Relaxed structures: amorphous SiO2/HfO2 with an oxide layer of 50% Pr and 50% Ta

Each slab has the added oxide between SiO2 below and HfO2 above. Learned potentials melted, quenched and relaxed it. DFT then relaxed only its middle, for up to 12 steps.

A slab (Hf24O112Pr4Si24Ta4), relaxed in r2SCAN:
168
Lattice="10.5 0 0 0 10.5 0 0 0 30" pbc="T T F"
O 2.996 5.014 5.22
O 5.366 3.873 5.621
O 5.246 6.572 5.561
Si 4.455 5.193 5.923
O 0.257 4.085 6.185
O 7.318 8.254 6.156
Si 1.819 4.564 6.288
O 7.016 1.911 6.36
O 10.146 8.079 6.51
Si 5.887 7.631 6.646
O 3.101 0.407 6.741
O 2.465 3.141 6.809
Si 5.922 2.995 6.881
O 4.772 8.794 6.899
O 1.563 6.036 6.951
Si 8.675 8.676 6.993
O 8.685 10.321 7.042
O 2.119 8.527 7.327
Si 8.118 1.306 7.394
Si 0.922 7.451 7.39
Si 3.167 1.871 7.489
O 9.255 2.443 7.505
Si 3.418 9.474 7.474
O 4.739 2.2 7.637
Si 10.026 3.853 7.638
O 4.248 5.209 7.581
O 6.521 4.073 7.972
O 9.201 5.213 8.039
O 6.17 6.789 8.019
O 8.483 7.932 8.419
Si 5.619 5.339 8.491
O 7.323 1.287 8.809
O 0.644 3.569 8.792
O 2.486 1.594 8.945
Si 9.276 6.598 8.937
O 0.328 7.123 8.884
O 3.622 9.763 9.077
O 10.173 1.181 9.493
Si 1.001 2.122 9.476
Si 8.546 1.258 10.089
O 5.414 5.286 10.053
O 8.952 6.392 10.495
Si 3.061 9.751 10.609
O 1.468 9.674 10.77
O 8.447 2.644 10.904
O 8.496 10.366 10.899
O 1.377 2.557 10.962
O 4.382 3.237 11.339
O 3.668 8.398 11.35
Pr 9.997 8.742 11.267
O 3.638 0.594 11.384
Si 5.008 4.742 11.53
O 3.861 5.764 12.049
Pr 8.444 4.57 12.063
Si 3.897 1.955 12.188
O 1.608 6.929 12.245
Si 3.255 7.223 12.37
Si 1.189 2.804 12.495
O 6.29 4.766 12.46
O 0.683 4.368 12.633
O 0.093 1.753 13.067
O 2.628 2.462 13.133
Si 0.723 5.917 13.146
O 9.765 6.609 13.211
O 5.015 1.622 13.334
O 10.11 9.583 13.71
O 3.51 7.61 13.908
Si 10.434 0.584 14.168
O 9.206 4.021 14.514
O 1.265 5.87 14.701
O 7.002 2.589 14.847
O 5.054 10.034 14.884
O 1.256 0.569 15.114
O 9.206 1.218 15.106
Ta 5.315 1.67 15.147
O 4.566 3.594 15.087
Si 8.547 2.809 15.238
O 7.389 8.413 15.241
Pr 9.596 7.811 15.303
Si 6.287 9.422 15.745
O 1.455 3.1 15.875
Pr 3.424 8.277 15.944
O 6.899 0.423 16.122
O 3.541 1.358 16.078
Si 1.958 1.549 16.19
Ta 1.399 4.92 16.346
O 3.129 5.588 16.649
O 1.256 8.658 16.625
Ta 4.721 4.318 16.772
O 8.747 2.64 16.924
O 9.39 9.654 16.954
O 5.866 5.69 17.086
O 0.006 5.924 17.06
O 5.493 8.982 17.112
Ta 8.482 0.748 17.184
O 5.62 2.616 17.166
O 1.364 1.264 17.686
O 1.536 4.242 18.431
Hf 0.532 9.171 18.363
O 7.155 0.621 18.657
O 4.26 4.116 18.761
O 9.679 0.786 18.858
O 1.654 7.49 18.907
O 6.937 7.652 18.946
O 9.671 7.703 18.898
O 4.552 0.617 19.042
O 4.371 7.612 18.977
Hf 0.363 2.526 19.081
O 6.772 4.155 19.109
O 9.623 4.154 19.079
Hf 5.655 9.287 19.144
Hf 5.756 2.359 19.209
Hf 0.316 5.934 19.195
Hf 5.825 5.989 19.237
O 1.894 9.778 19.843
O 1.943 2.359 20.312
Hf 3.041 4.153 20.387
Hf 2.995 7.597 20.396
Hf 3.163 0.638 20.47
Hf 8.403 0.579 20.503
Hf 8.227 4.141 20.506
Hf 8.34 7.74 20.454
O 1.863 5.756 20.627
O 7.084 9.484 20.625
O 7.199 2.269 20.655
O 4.4 5.848 20.839
O 7.189 5.955 20.754
O 9.754 2.351 20.898
O 4.44 2.492 20.874
O 9.67 5.97 20.904
O 4.306 9.34 20.904
O 9.634 9.426 20.939
O 3.259 0.66 22.573
O 8.51 0.66 22.562
O 3.26 4.139 22.572
O 8.511 4.137 22.564
O 3.273 7.649 22.568
O 8.524 7.649 22.559
O 0.54 0.651 22.769
O 5.788 0.65 22.768
O 0.541 4.144 22.77
O 5.789 4.144 22.768
O 0.551 7.647 22.759
O 5.799 7.648 22.756
Hf 9.937 5.895 23.046
Hf 9.937 9.397 23.044
Hf 4.672 2.398 23.059
Hf 9.924 2.396 23.052
Hf 4.684 5.897 23.05
Hf 4.684 9.398 23.052
Hf 7.274 7.647 24.144
Hf 2.014 0.648 24.16
Hf 7.267 0.649 24.151
Hf 2.016 4.144 24.159
Hf 7.267 4.144 24.152
Hf 2.022 7.646 24.153
O 3.31 2.399 24.541
O 8.561 2.398 24.532
O 3.318 5.896 24.523
O 8.569 5.896 24.514
O 3.318 9.399 24.524
O 8.569 9.4 24.513
O 0.866 2.396 24.582
O 6.119 2.398 24.581
O 0.877 5.9 24.577
O 6.129 5.901 24.572
O 0.876 9.394 24.575
O 6.13 9.395 24.574

A slab (Hf24O112Pr4Si24Ta4), relaxed in r2SCAN:
168
Lattice="10.5 0 0 0 10.5 0 0 0 30" pbc="T T F"
O 10.183 8.895 5.327
O 0.717 1.18 5.55
O 9.416 6.224 5.598
O 10.373 3.712 5.676
O 7.665 4.291 5.948
O 4.187 0.811 6.045
Si 0.645 10.102 6.022
O 5.076 3.48 6.09
Si 9.2 7.764 6.093
O 7.568 8.087 6.147
O 2.51 2.918 6.227
O 2.205 9.547 6.178
Si 9.216 4.729 6.252
Si 0.905 2.618 6.353
O 4.89 8.663 6.5
Si 3.995 2.358 6.619
Si 6.223 4.49 6.696
O 5.842 6.102 6.657
Si 3.746 9.859 6.719
Si 6.169 7.696 6.956
O 10.27 10.38 7.356
O 9.73 7.758 7.628
O 9.373 4.705 7.882
O 0.59 2.769 7.973
O 4.166 2.169 8.239
O 6.368 3.982 8.224
O 3.679 10.112 8.339
Si 9.988 9.17 8.369
O 6.127 0.39 8.521
O 6.428 7.874 8.579
Si 10.389 3.931 8.895
Si 4.596 0.791 9.002
O 0.977 9.071 8.99
O 8.571 9.499 9.046
O 3.612 7.706 9.271
O 0.753 5.217 9.387
Si 7.477 0.156 9.463
O 8.163 1.611 9.548
Si 5.214 7.479 9.676
Si 6.222 4.409 9.791
Si 2.206 8.412 9.875
O 5.67 5.939 9.989
O 9.998 3.221 10.276
O 7.619 4.012 10.532
O 4.611 0.573 10.598
Si 8.556 2.666 10.72
O 5.159 3.575 10.713
O 1.604 7.232 10.786
Si 0.774 5.852 10.876
O 2.419 9.661 10.89
O 5.346 8.399 10.997
O 7.035 10.284 10.988
Si 5.501 9.969 11.47
O 1.669 4.762 11.685
O 9.916 6.212 11.68
O 10.425 10.193 12.108
O 8.664 1.944 12.156
Si 1.549 10.136 12.163
Si 5.038 3.715 12.323
O 1.988 1.151 12.515
O 4.279 2.376 12.815
O 4.079 4.962 12.776
Si 2.482 4.899 13.045
O 5.258 10.072 13.028
O 6.458 3.914 13.088
O 1.97 9.033 13.28
Ta 9.177 0.465 13.417
Pr 8.757 6.95 13.393
Si 2.853 2.054 13.51
O 8.328 9.338 13.749
O 1.954 6.25 13.755
O 2.125 3.504 13.873
O 8.882 4.348 14.195
Si 1.692 7.788 14.231
O 7.639 1.59 14.579
O 0.092 7.771 14.614
O 10.381 0.827 14.733
O 3.178 1.225 14.849
Ta 7.364 3.443 14.761
Pr 5.439 0.455 15.064
O 5.393 2.863 15.242
O 2.618 8.04 15.51
O 6.265 5.12 15.703
O 3.538 5.017 15.805
O 8.651 6.326 15.946
Si 4.908 4.22 15.981
Pr 10.328 4.292 16.058
Hf 10.03 7.692 16.642
Pr 1.924 0.638 16.655
O 4.957 7.269 16.716
O 8.139 3.491 16.799
O 0.948 6.192 16.816
Hf 3.025 6.678 16.864
Hf 6.802 6.777 17.017
O 8.097 8.488 17.066
O 4.344 10.287 17.053
O 0.82 9.161 17.191
O 1.118 2.819 17.358
O 4.873 3.662 17.497
O 6.661 5.458 18.617
O 2.869 7.866 18.635
O 9.907 7.591 18.741
O 6.591 10.453 18.697
Hf 8.012 3.833 18.84
O 9.875 4.713 18.768
O 3.02 5.256 18.755
O 6.301 7.957 18.81
Hf 4.558 9.423 18.817
O 9.874 10.204 18.889
O 2.524 10.305 18.892
Hf 8.108 9.053 19.044
Hf 1.329 3.727 19.135
Ta 1.115 9.11 19.198
Ta 4.471 3.855 19.29
O 3.124 2.72 19.591
O 8.361 2.087 19.678
O 6.075 2.952 19.78
O 0.576 2.481 20.317
Hf 9.869 6.264 20.329
Hf 6.501 1.042 20.358
Hf 2.916 6.597 20.395
Hf 6.374 6.608 20.403
Hf 9.901 0.99 20.461
O 1.151 7.609 20.505
O 8.161 7.587 20.53
O 4.598 7.641 20.58
O 4.837 10.435 20.59
O 8.14 5.015 20.742
O 1.161 5.125 20.758
O 4.671 5.101 20.791
O 0.881 10.119 20.862
O 8.09 10.298 20.87
O 2.872 0.98 22.495
O 6.371 0.977 22.495
O 9.877 0.982 22.497
O 2.87 6.229 22.493
O 6.375 6.226 22.491
O 9.882 6.232 22.494
O 2.868 3.702 22.692
O 6.37 3.7 22.688
O 9.872 3.702 22.688
O 6.372 8.95 22.689
O 2.873 8.952 22.695
O 9.874 8.952 22.694
Hf 1.121 4.819 22.977
Hf 4.619 4.814 22.974
Hf 8.12 4.814 22.976
Hf 1.123 10.067 22.981
Hf 4.621 10.066 22.98
Hf 8.121 10.064 22.98
Hf 2.868 2.229 24.08
Hf 6.368 2.228 24.08
Hf 9.871 2.231 24.081
Hf 2.872 7.478 24.08
Hf 6.372 7.476 24.078
Hf 9.874 7.48 24.082
O 4.623 6.181 24.447
O 8.122 6.183 24.447
O 1.121 0.938 24.453
O 4.62 0.933 24.453
O 8.117 0.933 24.451
O 1.117 3.38 24.507
O 4.62 3.374 24.501
O 8.12 3.375 24.503
O 1.121 6.186 24.454
O 1.124 8.628 24.51
O 4.623 8.623 24.505
O 8.12 8.624 24.506

A slab (Hf24O112Pr4Si24Ta4), relaxed in r2SCAN:
168
Lattice="10.5 0 0 0 10.5 0 0 0 30" pbc="T T F"
O 1.71 0.561 5.4
O 2.025 3.406 5.527
O 8.828 3.955 5.838
O 2.77 6.049 5.79
O 9.518 6.581 5.78
O 4.935 7.755 5.903
O 2.35 8.626 5.908
O 10.242 9.147 5.874
Si 1.447 2 6.121
O 10.325 1.927 6.244
Si 1.227 9.735 6.243
O 7.623 1.511 6.348
Si 3.375 7.465 6.358
Si 2.111 4.739 6.504
O 7.717 8.217 6.454
Si 8.882 2.516 6.615
Si 9.522 5.212 6.622
Si 9.323 7.994 6.562
Si 6.15 8.318 6.874
O 0.576 4.932 7.002
O 5.924 9.937 6.967
Si 6.875 0.625 7.515
O 2.175 1.933 7.578
O 3.033 4.495 7.799
O 1.116 10.161 7.833
O 8.635 5.38 7.99
O 3.365 7.484 7.984
O 9.944 7.774 8.068
O 8.842 2.826 8.213
O 5.944 7.46 8.254
O 8.086 10.448 8.36
O 5.98 1.523 8.507
Si 1.67 0.915 8.73
Si 8.258 4.146 8.965
Si 4.543 7.228 9.073
O 6.67 3.954 9.188
O 0.217 1.227 9.402
Si 3.203 4.538 9.382
Si 9.344 0.26 9.51
O 2.918 0.344 9.564
Si 5.661 2.714 9.601
O 4.117 3.218 9.629
Si 9.574 7.724 9.67
O 4.207 5.813 9.8
O 9.824 9.305 10.011
O 1.728 4.543 10.054
O 4.474 8.452 10.142
O 9.337 4.361 10.205
O 0.187 6.672 10.253
O 8.159 7.314 10.338
Si 3.525 9.751 10.618
Si 0.264 5.098 10.658
O 8.713 1.026 10.806
O 5.831 2.369 11.204
O 4.665 0.138 11.356
O 2.413 9.193 11.578
Si 4.783 1.535 12.148
Pr 6.744 7.249 12.113
O 0.409 4.886 12.244
Si 8.782 0.501 12.327
O 7.376 10.107 12.351
O 3.363 2.095 12.657
O 9.897 9.858 12.674
O 5.293 8.77 13.3
O 8.942 1.759 13.355
O 5.627 5.671 13.45
O 0.545 7.486 13.373
Si 6.231 10.056 13.489
O 5.525 1.028 13.559
O 2.899 6.174 13.645
Pr 2.782 8.49 13.643
Si 9.866 8.54 13.62
O 8.368 7.818 13.732
Hf 0.941 5.453 14.055
Ta 4.252 5.051 14.523
Hf 2.775 2.125 14.588
Si 9.704 2.506 14.646
O 0.718 1.954 14.744
O 4.708 3.259 14.724
O 2.331 4.097 14.742
O 9.831 4.185 14.754
O 7.052 10.049 14.882
O 2.62 10.487 14.904
O 9.932 9.079 15.155
Ta 8.117 8.609 15.777
O 8.605 2.34 15.876
O 0.904 6.404 15.909
O 6.582 7.553 16.058
Pr 6.316 1.497 16.212
O 3.324 8.306 16.159
O 4.445 5.709 16.303
O 3.837 1.551 16.35
Ta 3.322 10.222 16.677
O 9.078 7.159 16.811
Pr 8.596 4.429 16.944
O 5.128 9.847 16.958
Si 0.212 7.253 17.055
O 8.172 9.872 17.124
O 6.361 3.661 17.242
Hf 4.931 7.636 17.166
O 0.827 8.718 17.537
Hf 4.743 4.432 18.104
O 2.472 0.257 18.395
O 2.924 3.177 18.447
O 5.954 6.1 18.442
O 0.246 6.31 18.446
O 10.203 3.612 18.467
O 6.756 1.204 18.594
O 3.079 5.742 18.686
O 10.008 0.774 18.826
Hf 1.442 4.486 19.001
O 4.184 8.205 18.987
Ta 0.842 9.896 19.135
Hf 8.008 10.177 19.059
O 6.823 8.723 19.578
O 9.607 8.894 19.607
O 4.997 3.47 19.866
Hf 3.039 1.871 20.09
Hf 9.851 2.341 20.17
O 8.162 3.347 20.191
Hf 6.527 6.94 20.175
Hf 3.112 7.115 20.155
O 1.45 8.408 20.237
Hf 6.493 2.238 20.273
Hf 10.178 7.123 20.267
O 1.311 3.14 20.47
O 8.373 6.239 20.598
O 1.41 0.589 20.655
O 4.725 0.958 20.701
O 1.301 5.847 20.694
O 8.272 0.816 20.757
O 4.78 6.171 20.826
O 3.05 1.961 22.36
O 6.551 1.968 22.365
O 10.044 1.965 22.354
O 3.059 7.209 22.355
O 6.565 7.216 22.359
O 10.049 7.211 22.35
O 3.057 9.934 22.547
O 10.052 9.937 22.544
O 3.055 4.682 22.556
O 6.554 4.689 22.562
O 10.054 4.683 22.552
O 6.555 9.938 22.555
Hf 1.303 0.549 22.833
Hf 4.806 0.552 22.846
Hf 8.303 0.556 22.839
Hf 1.304 5.795 22.837
Hf 4.806 5.8 22.844
Hf 8.307 5.804 22.841
Hf 3.051 3.211 23.948
Hf 10.051 3.212 23.944
Hf 3.057 8.463 23.938
Hf 6.56 8.466 23.944
Hf 10.055 8.465 23.934
Hf 6.552 3.218 23.952
O 1.296 1.915 24.308
O 4.798 1.918 24.321
O 8.303 1.923 24.317
O 1.305 7.168 24.303
O 4.81 7.169 24.314
O 8.315 7.172 24.316
O 1.302 4.359 24.371
O 4.799 4.361 24.376
O 8.305 4.366 24.372
O 1.306 9.609 24.358
O 4.805 9.609 24.368
O 8.308 9.616 24.366

A slab (Hf24O112Pr4Si24Ta4), relaxed in r2SCAN:
168
Lattice="10.5 0 0 0 10.5 0 0 0 30" pbc="T T F"
O 8.546 9.016 5.492
O 9.991 1.163 5.689
O 8.214 6.169 5.722
O 1.482 3.083 6.118
O 9.409 3.753 6.135
Si 9.007 10.452 6.244
O 6.736 4.058 6.318
Si 7.879 7.685 6.256
O 2.165 5.665 6.401
O 6.249 7.796 6.411
O 7.59 0.715 6.461
Si 10.462 2.546 6.478
Si 8.198 4.75 6.565
O 4.088 3.887 6.738
O 3.49 7.952 6.705
Si 2.477 4.132 6.886
O 5.176 10.099 6.927
Si 4.969 8.501 7.149
Si 2.273 7.023 7.299
O 0.841 7.789 7.348
Si 5.566 3.624 7.366
Si 6.334 0.602 7.479
O 9.816 9.944 7.569
O 5.664 2.043 7.679
O 8.616 7.689 7.693
O 10.492 2.224 8.061
Si 10.016 8.405 8.07
O 8.33 4.993 8.182
O 2.137 4.033 8.471
O 4.992 8.235 8.738
O 6.987 0.029 8.844
O 5.89 4.426 8.765
O 2.608 6.528 8.824
O 2.01 1.21 9.332
Si 7.31 4.896 9.446
Si 0.444 1.67 9.508
Si 1.885 5.256 9.496
O 10.3 8.402 9.661
O 0.261 5.343 9.834
O 7.088 6.438 10.028
O 10.08 0.448 10.125
O 3.209 9.485 10.146
Si 4.561 8.582 10.233
Si 6.988 10.328 10.456
Si 2.756 0.475 10.554
O 0.276 2.803 10.661
Si 9.831 9.474 10.788
O 7.839 4.382 10.91
O 8.228 9.437 10.947
O 5.686 9.502 10.907
O 2.188 4.726 11.013
Si 0.534 4.326 11.126
O 4.355 7.325 11.229
O 6.964 1.243 11.271
O 3.949 1.314 11.277
Si 7.643 5.989 11.511
O 1.657 0.442 11.728
O 8.897 6.697 12.109
O 0.027 9.124 12.235
O 6.364 6.023 12.545
O 10.481 4.542 12.592
Si 4.948 6.796 12.64
Si 6.715 1.37 12.868
Si 3.779 1.697 12.857
O 2.868 3.048 12.989
O 3.909 5.66 13.138
O 5.296 2.133 13.314
Ta 1.37 10.121 13.426
O 6.542 10.363 13.421
O 7.766 2.292 13.636
Pr 0.042 6.876 13.638
O 5.077 8.06 13.692
O 3.148 0.515 13.785
Si 3.133 4.423 13.794
O 1.912 8.464 14.085
Pr 9.982 2.822 14.152
O 0.123 0.642 14.298
Si 6.282 9.04 14.297
O 1.764 4.989 14.485
O 7.632 8.208 14.451
O 3.908 3.994 15.184
O 9.277 5.994 15.306
Pr 6.379 3.519 15.403
O 5.717 9.504 15.771
O 8.64 3.434 15.852
O 10.219 8.329 15.909
Pr 3.385 8.779 16.159
Hf 8.265 7.64 16.253
Ta 2.613 5.047 16.386
O 6.856 6.078 16.425
O 3.715 6.45 16.383
O 1.551 10.178 16.397
O 0.719 3.311 16.69
O 6.014 1.823 16.841
O 1.038 6.032 16.788
O 8.412 9.818 16.787
Hf 9.627 4.81 16.872
Ta 10.398 9.806 17.089
Hf 6.449 10.268 17.607
O 9.181 6.582 17.975
O 2.749 4.26 18.126
O 2.613 1.56 18.223
O 5.404 4.386 18.185
O 2.366 7.989 18.209
O 7.213 8.125 18.233
O 4.726 9.115 18.215
O -0.001 1.006 18.339
O 8.016 4.324 18.337
O 7.819 1.212 18.389
Hf 6.601 6.023 18.376
Ta 1.155 2.709 18.525
O 0.312 4.684 18.748
O 10.37 8.741 18.728
Hf 6.375 2.652 18.783
Hf 0.883 6.749 18.763
O 5.488 0.792 19.185
O 4.92 6.476 19.554
Hf 3.686 8.177 19.645
Hf 3.88 4.669 19.791
Hf 8.71 7.983 19.78
Hf 3.673 1.226 19.877
Hf 9.03 1.176 19.872
O 10.28 2.793 20.03
Hf 9.213 4.649 19.997
O 4.898 2.97 20.186
O 2.407 6.331 20.22
O 2.359 2.954 20.294
O 7.615 6.246 20.269
O 10.136 6.544 20.348
O 8.107 9.848 20.332
O 2.802 9.919 20.343
O 7.756 2.84 20.387
O 3.648 1.126 21.984
O 8.9 1.128 21.992
O 3.646 4.63 21.985
O 8.897 4.631 21.992
O 3.648 8.129 21.984
O 8.899 8.127 21.991
O 1.12 1.133 22.183
O 6.372 1.135 22.183
O 1.119 4.633 22.181
O 6.371 4.634 22.184
O 1.121 8.132 22.182
O 6.373 8.134 22.185
Hf 2.234 2.884 22.468
Hf 7.486 2.884 22.475
Hf 2.235 6.383 22.469
Hf 7.487 6.384 22.477
Hf 2.236 9.883 22.469
Hf 7.488 9.884 22.476
Hf 4.899 1.132 23.569
Hf 10.152 1.132 23.576
Hf 4.899 4.633 23.57
Hf 10.152 4.632 23.575
Hf 4.899 8.133 23.57
Hf 10.152 8.132 23.575
O 3.604 2.881 23.939
O 8.856 2.884 23.948
O 3.606 6.384 23.94
O 3.606 9.881 23.942
O 8.858 9.88 23.949
O 0.797 2.884 23.996
O 6.045 2.883 23.997
O 0.799 6.382 23.995
O 6.046 6.383 23.997
O 8.857 6.384 23.951
O 0.798 9.884 23.995
O 6.046 9.885 23.997

A slab (Hf24O112Pr4Si24Ta4), relaxed in r2SCAN:
168
Lattice="10.5 0 0 0 10.5 0 0 0 30" pbc="T T F"
O 1.194 2.421 5.321
O 9.444 0.815 5.681
O 3.773 2.955 5.746
O 1.853 4.984 5.704
O 1.628 7.661 5.799
Si 2.246 3.444 6.039
O 3.962 6.274 6.025
O 5.391 8.342 5.955
O 7.312 9.922 5.98
O 5.031 0.62 6.095
Si 0.433 1.247 6.143
O 1.341 10.381 6.1
O 9.752 8.802 6.269
Si 2.404 6.354 6.394
O 6.418 5.698 6.526
Si 0.856 8.887 6.537
Si 8.786 10.09 6.532
Si 5.823 9.786 6.569
Si 4.861 2.137 6.653
O 6.269 3.005 6.665
Si 5.295 6.881 6.669
Si 6.443 4.4 7.518
O 0.125 1.775 7.646
O 2.088 3.343 7.638
O 2.34 6.485 8.023
O 1.108 8.76 8.135
O 8.699 10.322 8.148
O 4.353 1.982 8.205
O 5.719 9.681 8.197
O 5.27 7.155 8.271
O 5.158 4.375 8.514
O 7.704 4.504 8.549
Si 0.986 2.712 8.626
Si 1.553 7.498 9.037
Si 5.941 8.342 9.126
O 0.121 3.906 9.274
O 0.168 6.651 9.258
Si 4.307 3.19 9.364
O 7.524 8.368 9.496
Si 8.47 9.689 9.585
O 1.39 1.691 9.841
O 3.057 4.06 9.917
Si 0.011 5.29 10.095
Si 7.681 4.637 10.162
O 7.846 0.457 10.398
O 9.809 9.228 10.364
O 2.216 7.721 10.49
O 5.129 8.536 10.516
O 9.051 5.255 10.711
O 4.697 2.399 10.765
O 7.542 3.128 10.775
O 6.56 5.619 10.768
Si 8.213 1.767 11.248
Si 0.867 1.579 11.378
O 1.046 5.509 11.363
O 9.803 1.999 11.451
O 0.98 0.01 11.885
Si 1.636 6.988 11.862
Si 10.323 9.351 11.892
Pr 3.253 4.29 12.14
Si 5.257 8.533 12.141
Pr 3.866 0.838 12.297
O 1.936 2.319 12.308
Si 6.403 5.689 12.425
O 0.494 7.99 12.438
O 6.358 9.711 12.494
O 7.584 1.427 12.743
O 5.736 7.138 12.722
O 5.421 4.47 12.778
O 3.892 9.063 12.805
O 9.059 9.715 12.822
O 2.686 6.537 12.965
O 7.767 5.463 13.224
Si 7.639 10.338 13.273
Pr 7.477 3.479 14.206
O 3.869 1.462 14.442
O 7.471 10.288 14.838
O 9.472 1.862 14.926
Pr 3.158 7.829 15.079
O 5.499 3.639 15.278
O 4.864 6.625 15.613
O 4.802 9.839 15.686
Si 4.173 0.834 15.879
O 1.33 6.655 16.201
O 10.323 4.08 16.285
O 7.82 3.285 16.545
Ta 9.46 2.313 16.637
Hf 6.663 10.207 16.626
O 5.451 1.457 16.763
O 2.929 0.874 16.934
Ta 5.66 3.53 17.082
Ta 0.339 5.55 17.319
O 7.044 8.352 17.283
O 8.174 0.859 17.385
Hf 5.456 6.995 17.384
O 6.459 5.212 17.505
O 3.748 8.315 17.473
O 3.939 3.894 17.708
O 0.453 1.593 17.79
O 9.239 6.051 18.127
Ta 2.075 1.009 18.623
O 0.932 4.262 18.629
O 6.545 3.06 18.885
O 4.168 6.333 18.89
O 1.233 9.694 18.896
O 6.346 10.148 18.91
O 1.559 6.602 19.004
Hf 2.845 8.273 19.201
Hf 2.951 4.669 19.315
Hf 7.793 4.749 19.297
O 6.795 6.738 19.301
Hf 7.763 8.51 19.35
Hf 7.59 1.394 19.376
O 9.043 2.823 19.373
O 2.426 2.605 19.574
O 3.531 10.464 19.611
O 8.847 10.326 19.846
O 9.482 7.959 20.238
Hf 0.314 3.2 20.368
O 9.474 4.915 20.569
Hf 0.25 6.443 20.622
O 4.259 8.196 20.64
Hf 0.093 9.791 20.608
Hf 5.289 6.304 20.7
Hf 5.234 10.043 20.666
O 0.804 1.189 20.757
O 4.085 4.793 20.878
O 6.827 4.93 21.021
O 6.572 1.1 21.069
O 1.492 4.777 21.073
O 1.443 8.24 21.09
O 6.744 8.562 21.058
O 0.238 3.031 22.727
O 5.488 3.03 22.728
O 0.236 6.533 22.725
O 5.486 6.532 22.727
O 0.237 10.033 22.725
O 5.486 10.03 22.725
O 2.766 3.024 22.923
O 8.015 3.025 22.923
O 2.765 6.522 22.922
O 8.015 6.523 22.924
O 2.765 10.024 22.922
O 8.015 10.024 22.922
Hf 1.652 1.274 23.211
Hf 6.902 1.273 23.21
Hf 1.652 4.774 23.21
Hf 6.902 4.775 23.212
Hf 1.653 8.274 23.209
Hf 6.902 8.274 23.211
Hf 4.238 3.023 24.312
Hf 9.489 3.024 24.312
Hf 4.237 6.523 24.312
Hf 9.489 6.524 24.311
Hf 4.238 10.022 24.31
Hf 9.488 10.024 24.311
O 0.284 1.279 24.684
O 3.093 1.273 24.737
O 5.534 1.275 24.683
O 8.343 1.274 24.735
O 0.284 4.779 24.681
O 3.092 4.772 24.737
O 5.533 4.778 24.683
O 8.343 4.774 24.739
O 0.284 8.279 24.681
O 3.093 8.272 24.735
O 5.533 8.278 24.684
O 8.344 8.274 24.736
